Relaxed structures from a DFT study of CCH2CHC adsorbed on Ir(111)

They can include metastable forms and reference structures, such as a clean host or a free molecule. Learned potentials proposed many of the starting structures, and made any amorphous part.

A slab (C4H3Ir96), relaxed in rev-vdW-DF2 with the first 64 atoms held:
103
Lattice="10.9144 0 0 -5.4572 9.4522 0 0 0 27.5" pbc="T T F"
Ir 1.364 0.788 6
Ir 4.093 0.788 6
Ir 6.822 0.788 6
Ir 9.55 0.788 6
Ir 0 3.151 6
Ir 2.729 3.151 6
Ir 5.457 3.151 6
Ir 8.186 3.151 6
Ir -1.364 5.514 6
Ir 1.364 5.514 6
Ir 4.093 5.514 6
Ir 6.822 5.514 6
Ir -2.729 7.877 6
Ir 0 7.877 6
Ir 2.729 7.877 6
Ir 5.457 7.877 6
Ir 0 0 8.228
Ir 2.729 0 8.228
Ir 5.457 0 8.228
Ir 8.186 0 8.228
Ir -1.364 2.363 8.228
Ir 1.364 2.363 8.228
Ir 4.093 2.363 8.228
Ir 6.822 2.363 8.228
Ir -2.729 4.726 8.228
Ir 0 4.726 8.228
Ir 2.729 4.726 8.228
Ir 5.457 4.726 8.228
Ir -4.093 7.089 8.228
Ir -1.364 7.089 8.228
Ir 1.364 7.089 8.228
Ir 4.093 7.089 8.228
Ir 0 1.575 10.456
Ir 2.729 1.575 10.456
Ir 5.457 1.575 10.456
Ir 8.186 1.575 10.456
Ir -1.364 3.938 10.456
Ir 1.364 3.938 10.456
Ir 4.093 3.938 10.456
Ir 6.822 3.938 10.456
Ir -2.729 6.301 10.456
Ir 0 6.301 10.456
Ir 2.729 6.301 10.456
Ir 5.457 6.301 10.456
Ir -4.093 8.665 10.456
Ir -1.364 8.665 10.456
Ir 1.364 8.665 10.456
Ir 4.093 8.665 10.456
Ir 1.364 0.788 12.684
Ir 4.093 0.788 12.684
Ir 6.822 0.788 12.684
Ir 9.55 0.788 12.684
Ir 0 3.151 12.684
Ir 2.729 3.151 12.684
Ir 5.457 3.151 12.684
Ir 8.186 3.151 12.684
Ir -1.364 5.514 12.684
Ir 1.364 5.514 12.684
Ir 4.093 5.514 12.684
Ir 6.822 5.514 12.684
Ir -2.729 7.877 12.684
Ir 0 7.877 12.684
Ir 2.729 7.877 12.684
Ir 5.457 7.877 12.684
Ir 2.739 0.013 14.918
Ir 5.46 0 14.872
Ir 1.386 2.349 14.929
Ir -1.359 2.354 14.902
Ir 4.098 2.36 14.887
Ir 6.833 2.354 14.882
Ir 0.013 4.72 14.896
Ir 2.733 4.716 14.914
Ir 5.454 4.709 14.908
Ir 8.182 4.72 14.893
Ir -1.346 7.08 14.879
Ir 1.363 7.103 14.918
Ir 4.09 7.084 14.894
Ir 6.82 7.087 14.898
Ir 2.715 9.441 14.905
Ir 5.454 9.445 14.904
Ir 0.001 1.56 17.089
Ir 5.531 1.598 17.128
Ir 8.231 1.581 17.077
Ir -1.359 3.931 17.082
Ir 1.337 3.944 17.087
Ir 6.867 3.948 17.068
Ir -2.723 6.293 17.075
Ir 0.005 6.253 17.076
Ir 2.731 6.314 17.097
Ir 5.457 6.292 17.084
Ir -4.119 8.634 17.082
Ir -1.431 8.592 17.099
Ir 4.072 8.653 17.093
Ir 2.686 1.533 17.226
Ir 4.088 3.999 17.191
Ir 1.356 8.65 17.26
C 5.291 0.016 18.387
C 4.192 2.428 18.392
C 3.686 1.561 19.38
C 4.631 0.394 19.706
H 2.962 1.884 20.134
H -1.354 8.994 20.164
H 5.386 0.754 20.433

A slab (C4H3Ir96), relaxed in rev-vdW-DF2 with the first 64 atoms held:
103
Lattice="10.9144 0 0 -5.4572 9.4522 0 0 0 27.5" pbc="T T F"
Ir 1.364 0.788 6
Ir 4.093 0.788 6
Ir 6.822 0.788 6
Ir 9.55 0.788 6
Ir 0 3.151 6
Ir 2.729 3.151 6
Ir 5.457 3.151 6
Ir 8.186 3.151 6
Ir -1.364 5.514 6
Ir 1.364 5.514 6
Ir 4.093 5.514 6
Ir 6.822 5.514 6
Ir -2.729 7.877 6
Ir 0 7.877 6
Ir 2.729 7.877 6
Ir 5.457 7.877 6
Ir 0 0 8.228
Ir 2.729 0 8.228
Ir 5.457 0 8.228
Ir 8.186 0 8.228
Ir -1.364 2.363 8.228
Ir 1.364 2.363 8.228
Ir 4.093 2.363 8.228
Ir 6.822 2.363 8.228
Ir -2.729 4.726 8.228
Ir 0 4.726 8.228
Ir 2.729 4.726 8.228
Ir 5.457 4.726 8.228
Ir -4.093 7.089 8.228
Ir -1.364 7.089 8.228
Ir 1.364 7.089 8.228
Ir 4.093 7.089 8.228
Ir 0 1.575 10.456
Ir 2.729 1.575 10.456
Ir 5.457 1.575 10.456
Ir 8.186 1.575 10.456
Ir -1.364 3.938 10.456
Ir 1.364 3.938 10.456
Ir 4.093 3.938 10.456
Ir 6.822 3.938 10.456
Ir -2.729 6.301 10.456
Ir 0 6.301 10.456
Ir 2.729 6.301 10.456
Ir 5.457 6.301 10.456
Ir -4.093 8.665 10.456
Ir -1.364 8.665 10.456
Ir 1.364 8.665 10.456
Ir 4.093 8.665 10.456
Ir 1.364 0.788 12.684
Ir 4.093 0.788 12.684
Ir 6.822 0.788 12.684
Ir 9.55 0.788 12.684
Ir 0 3.151 12.684
Ir 2.729 3.151 12.684
Ir 5.457 3.151 12.684
Ir 8.186 3.151 12.684
Ir -1.364 5.514 12.684
Ir 1.364 5.514 12.684
Ir 4.093 5.514 12.684
Ir 6.822 5.514 12.684
Ir -2.729 7.877 12.684
Ir 0 7.877 12.684
Ir 2.729 7.877 12.684
Ir 5.457 7.877 12.684
Ir 5.452 0 14.894
Ir 8.192 0 14.896
Ir -1.359 2.363 14.899
Ir 1.375 2.357 14.893
Ir 4.104 2.37 14.911
Ir 6.821 2.369 14.889
Ir -2.734 4.739 14.902
Ir 0.003 4.721 14.899
Ir 2.745 4.726 14.901
Ir 5.459 4.729 14.895
Ir -4.087 7.084 14.89
Ir -1.371 7.084 14.896
Ir 1.365 7.083 14.9
Ir 4.101 7.079 14.909
Ir -5.444 9.436 14.904
Ir -2.726 9.44 14.906
Ir 5.474 1.527 17.077
Ir 0.022 1.57 17.082
Ir 2.734 1.574 17.086
Ir 8.2 1.567 17.085
Ir -1.336 3.925 17.087
Ir 1.386 3.922 17.084
Ir 6.909 3.87 17.142
Ir 0.01 6.293 17.089
Ir 2.688 6.311 17.077
Ir -1.314 8.673 17.075
Ir 1.379 8.658 17.081
Ir 4.067 8.689 17.07
Ir 4.07 3.902 17.202
Ir -2.641 6.27 17.189
Ir 5.398 6.34 17.177
Ir -4.072 8.707 17.191
C 5.537 4.591 18.371
C -3.959 7.108 18.425
C 5.941 6.65 19.315
C 5.788 5.185 19.737
H 5.339 7.398 19.839
H 6.672 4.759 20.239
H 4.912 5.071 20.394

A slab (C4H3Ir96), relaxed in rev-vdW-DF2 with the first 64 atoms held:
103
Lattice="10.9144 0 0 -5.4572 9.4522 0 0 0 27.5" pbc="T T F"
Ir 1.364 0.788 6
Ir 4.093 0.788 6
Ir 6.822 0.788 6
Ir 9.55 0.788 6
Ir 0 3.151 6
Ir 2.729 3.151 6
Ir 5.457 3.151 6
Ir 8.186 3.151 6
Ir -1.364 5.514 6
Ir 1.364 5.514 6
Ir 4.093 5.514 6
Ir 6.822 5.514 6
Ir -2.729 7.877 6
Ir 0 7.877 6
Ir 2.729 7.877 6
Ir 5.457 7.877 6
Ir 0 0 8.228
Ir 2.729 0 8.228
Ir 5.457 0 8.228
Ir 8.186 0 8.228
Ir -1.364 2.363 8.228
Ir 1.364 2.363 8.228
Ir 4.093 2.363 8.228
Ir 6.822 2.363 8.228
Ir -2.729 4.726 8.228
Ir 0 4.726 8.228
Ir 2.729 4.726 8.228
Ir 5.457 4.726 8.228
Ir -4.093 7.089 8.228
Ir -1.364 7.089 8.228
Ir 1.364 7.089 8.228
Ir 4.093 7.089 8.228
Ir 0 1.575 10.456
Ir 2.729 1.575 10.456
Ir 5.457 1.575 10.456
Ir 8.186 1.575 10.456
Ir -1.364 3.938 10.456
Ir 1.364 3.938 10.456
Ir 4.093 3.938 10.456
Ir 6.822 3.938 10.456
Ir -2.729 6.301 10.456
Ir 0 6.301 10.456
Ir 2.729 6.301 10.456
Ir 5.457 6.301 10.456
Ir -4.093 8.665 10.456
Ir -1.364 8.665 10.456
Ir 1.364 8.665 10.456
Ir 4.093 8.665 10.456
Ir 1.364 0.788 12.684
Ir 4.093 0.788 12.684
Ir 6.822 0.788 12.684
Ir 9.55 0.788 12.684
Ir 0 3.151 12.684
Ir 2.729 3.151 12.684
Ir 5.457 3.151 12.684
Ir 8.186 3.151 12.684
Ir -1.364 5.514 12.684
Ir 1.364 5.514 12.684
Ir 4.093 5.514 12.684
Ir 6.822 5.514 12.684
Ir -2.729 7.877 12.684
Ir 0 7.877 12.684
Ir 2.729 7.877 12.684
Ir 5.457 7.877 12.684
Ir 5.457 -0.001 14.904
Ir 8.184 0.002 14.895
Ir 1.364 2.352 14.895
Ir 4.1 2.359 14.9
Ir 6.824 2.365 14.896
Ir 9.546 2.358 14.906
Ir -2.732 4.73 14.904
Ir -0.003 4.726 14.894
Ir 2.739 4.728 14.899
Ir 5.471 4.736 14.935
Ir -4.086 7.089 14.904
Ir -1.36 7.094 14.873
Ir 1.365 7.093 14.899
Ir 4.091 7.102 14.896
Ir -2.73 9.44 14.894
Ir 5.459 9.434 14.909
Ir 2.737 1.541 17.077
Ir 0.004 1.609 17.081
Ir 5.467 1.578 17.079
Ir 8.187 1.563 17.079
Ir -1.315 3.905 17.086
Ir 1.376 3.926 17.079
Ir 4.05 3.892 17.082
Ir -0.015 6.302 17.073
Ir 2.677 6.279 17.074
Ir -1.376 8.64 17.071
Ir 1.373 8.656 17.079
Ir 6.831 3.898 17.227
Ir 5.38 6.222 17.225
Ir -2.67 6.276 17.165
Ir -4.071 8.699 17.205
Ir 4.073 8.682 17.202
C 6.961 5.491 18.442
C 5.475 7.978 18.467
C 5.36 6.873 19.354
C 6.554 6.021 19.796
H 4.406 6.722 19.869
H -3.558 6.589 20.294
H 6.217 5.213 20.464
